Relaxed surfaces of YNiGa (Pnma)

Miller indices refer to the conventional cell with roughly a = 6.9 Å, b = 4.3 Å, c = 7.3 Å. A slab's termination, or an adsorbate's site, needn't be the most stable one. Unless it was free, the lattice is the bulk crystal's, which may come from another functional.

A (101) slab (12 Ga, 12 Ni and 12 Y atoms), relaxed in r2SCAN:
36
Lattice="4.2915 0 0 0 9.9877 0 0 0 28.4459" pbc="T T F"
Y 1.073 4.194 7.788
Y 3.219 9.107 7.776
Ga 3.219 2.093 7.931
Ni 1.073 7.216 8.436
Ni 1.073 1.196 8.55
Ga 3.219 6.194 8.592
Ni 3.219 3.947 9.62
Ga 1.073 9.098 9.858
Ni 3.219 8.002 10.412
Ga 1.073 3.006 10.489
Y 3.219 0.956 10.758
Y 1.073 6.042 10.798
Y 3.219 3.854 12.607
Ni 1.073 1.884 12.771
Ga 3.219 6.933 12.791
Y 1.073 8.986 12.89
Ni 1.073 5.971 13.627
Ga 3.219 1.083 13.764
Ga 1.073 3.683 14.682
Ni 3.219 8.783 14.819
Y 3.219 5.768 15.556
Ni 3.219 2.882 15.675
Ga 1.073 7.821 15.655
Y 1.073 0.912 15.839
Y 3.219 8.712 17.648
Y 1.073 3.81 17.687
Ga 3.219 1.76 17.956
Ni 1.073 6.751 18.034
Ga 3.219 5.656 18.588
Ni 1.073 0.82 18.826
Ni 3.219 3.57 19.896
Ga 1.073 8.56 19.854
Ni 3.219 7.538 20.009
Ga 1.073 2.673 20.515
Y 3.219 0.572 20.658
Y 1.073 5.647 20.67

A (100) slab (8 Ga, 8 Ni and 8 Y atoms), relaxed in r2SCAN with the first 10 atoms held:
24
Lattice="4.2915 0 0 0 7.2215 0 0 0 27.9595" pbc="T T F"
Ni 3.219 6.576 11.241
Ni 1.073 2.965 11.9
Ga 3.219 4.203 12.041
Y 3.219 1.437 13.181
Y 1.073 5.784 13.41
Ga 1.073 3.018 14.55
Ni 3.219 4.256 14.691
Ni 1.073 0.645 15.35
Ga 3.219 6.629 15.491
Y 3.219 2.173 16.631
Ga 1.073 2.871 7.793
Ni 3.219 4.196 8.079
Ga 3.219 6.643 8.367
Ni 1.073 0.55 8.627
Y 3.219 2.103 9.772
Y 1.073 5.074 9.9
Ga 1.073 0.581 11.13
Y 1.073 5.105 16.821
Ga 1.073 0.645 18.082
Ni 3.219 6.66 18.336
Ni 1.073 3.047 18.778
Ga 3.219 4.264 18.824
Y 3.219 1.654 20.011
Y 1.073 5.703 20.129

A (201) slab (16 Ga, 16 Ni and 16 Y atoms), relaxed in r2SCAN:
48
Lattice="4.2915 0 0 0 16.0064 0 0 0 27.4128" pbc="T T F"
Ga 3.219 2.941 7.498
Y 1.073 5.128 8.175
Ni 1.073 2.356 8.347
Ga 1.073 15.853 8.301
Y 1.073 12.918 8.439
Ni 3.219 14.592 9.042
Ga 3.219 6.682 9.58
Y 3.219 9.738 9.597
Ni 3.219 4.138 9.693
Ni 1.073 7.725 9.708
Y 3.219 1.12 9.897
Ga 1.073 3.163 10.548
Ga 3.219 12.653 10.546
Ni 1.073 11.536 10.92
Y 1.073 14.622 11.364
Ga 1.073 9.167 11.592
Y 1.073 5.988 11.661
Ni 3.219 7.969 11.846
Ni 1.073 1.429 12.349
Y 3.219 3.354 12.674
Ga 3.219 0.321 12.804
Y 3.219 10.804 12.934
Ni 3.219 13.86 13.144
Ga 1.073 12.728 13.654
Ga 3.219 6.252 13.758
Ni 1.073 5.12 14.269
Y 1.073 8.177 14.479
Ga 1.073 2.653 14.609
Y 1.073 15.626 14.739
Ni 3.219 1.546 15.064
Ni 1.073 11.012 15.567
Ga 3.219 9.814 15.82
Y 3.219 12.993 15.752
Y 3.219 4.359 16.049
Ni 3.219 7.444 16.493
Ga 1.073 6.327 16.867
Ga 3.219 15.818 16.865
Y 1.073 1.854 17.516
Ni 3.219 11.256 17.705
Ni 1.073 14.842 17.72
Y 1.073 9.243 17.816
Ga 1.073 12.298 17.833
Ni 1.073 4.389 18.371
Y 3.219 6.063 18.973
Ni 3.219 0.618 19.065
Ga 3.219 3.128 19.112
Y 3.219 13.852 19.237
Ga 1.073 0.033 19.915

A (210) slab (16 Ga, 16 Ni and 16 Y atoms), relaxed in r2SCAN:
48
Lattice="7.2215 0 0 0 11.0124 0 0 0 25.2245" pbc="T T F"
Y 2.093 2.9 8.045
Y 1.518 8.406 8.045
Ni 0.83 0.384 8.144
Ni 2.781 5.89 8.144
Ga 0.503 5.446 8.379
Ga 3.108 10.952 8.379
Ga 6.525 2.129 8.874
Ga 4.307 7.635 8.874
Y 5.019 4.735 9.194
Y 5.813 10.241 9.194
Ni 4.232 1.757 9.475
Ni 6.6 7.263 9.475
Ni 0.605 3.766 10.293
Ni 3.006 9.272 10.293
Y 1.404 0.785 10.745
Y 2.207 6.291 10.745
Ga 2.985 3.307 10.907
Ga 0.626 8.813 10.907
Ga 4.183 0.062 11.535
Ga 6.649 5.568 11.535
Y 5.732 2.604 11.865
Y 5.1 8.111 11.865
Ni 4.249 5.073 12.134
Ni 6.584 10.579 12.134
Ni 2.973 1.617 13.09
Ni 0.638 7.123 13.09
Y 1.49 4.085 13.359
Y 2.121 9.592 13.359
Ga 0.572 1.121 13.69
Ga 3.038 6.628 13.69
Ga 4.237 3.383 14.318
Ga 6.595 8.889 14.318
Y 5.014 0.398 14.479
Y 5.818 5.904 14.479
Ni 6.617 2.924 14.932
Ni 4.215 8.43 14.932
Ni 2.989 4.933 15.75
Ni 0.622 10.439 15.75
Y 2.203 1.954 16.03
Y 1.408 7.461 16.03
Ga 0.697 4.561 16.351
Ga 2.914 10.067 16.351
Ga 6.719 1.243 16.845
Ga 4.114 6.75 16.845
Ni 4.441 0.799 17.081
Ni 6.391 6.306 17.081
Y 5.128 3.79 17.179
Y 5.704 9.296 17.179
